Relaxed structures: LuAlB2O6

In LuAlB2O6, every Lu atom was replaced by Y or Er. Each began in the structure of LuAlB2O6, and the atoms and the lattice relaxed within its symmetry.

LuAlB2O6 (R-3), relaxed in PBEsol (VASP):
{"group": "R-3", "cell": {"a": 4.681, "c": 14.995}, "sites": [["Al", "3b", 0, 0, 0.5], ["B", "6c", 0, 0, 0.2389], ["Lu", "3a", 0, 0, 0], ["O", "18f", 0.0223, 0.3905, 0.9086]]}

LuAlB2O6 (R-3), relaxed in r2SCANh (VASP):
{"group": "R-3", "cell": {"a": 4.669, "c": 15.026}, "sites": [["Al", "3b", 0, 0, 0.5], ["B", "6c", 0, 0, 0.2387], ["Lu", "3a", 0, 0, 0], ["O", "18f", 0.0222, 0.6296, 0.9082]]}

LuAlB2O6 (R-3), relaxed in WC (SIESTA):
{"group": "R-3", "cell": {"a": 4.689, "c": 14.919}, "sites": [["Al", "3b", 0, 0, 0.5], ["B", "6c", 0, 0, 0.2389], ["Lu", "3a", 0, 0, 0], ["O", "18f", 0.0218, 0.3892, 0.9089]]}

YAlB2O6 (R-3), relaxed in r2SCANh (VASP):
{"group": "R-3", "cell": {"a": 4.691, "c": 15.214}, "sites": [["Al", "3b", 0, 0, 0.5], ["B", "6c", 0, 0, 0.2374], ["O", "18f", 0.0218, 0.6247, 0.9073], ["Y", "3a", 0, 0, 0]]}

YAlB2O6 (R-3), relaxed in WC (SIESTA):
{"group": "R-3", "cell": {"a": 4.711, "c": 15.13}, "sites": [["Al", "3b", 0, 0, 0.5], ["B", "6c", 0, 0, 0.2374], ["O", "18f", 0.0214, 0.3937, 0.9078], ["Y", "3a", 0, 0, 0]]}

ErAlB2O6 (R-3), spin-polarized, relaxed in r2SCANh (VASP):
{"group": "R-3", "cell": {"a": 4.68, "c": 15.196}, "sites": [["Al", "3b", 0, 0, 0.5], ["B", "6c", 0, 0, 0.2376], ["Er", "3a", 0, 0, 0], ["O", "18f", 0.0219, 0.6266, 0.9074]]}

ErAlB2O6 (R-3), spin-polarized, relaxed in HSE06 (VASP):
{"group": "R-3", "cell": {"a": 4.687, "c": 15.272}, "sites": [["Al", "3b", 0, 0, 0.5], ["B", "6c", 0, 0, 0.2374], ["Er", "3a", 0, 0, 0], ["O", "18f", 0.0226, 0.3955, 0.9074]]}
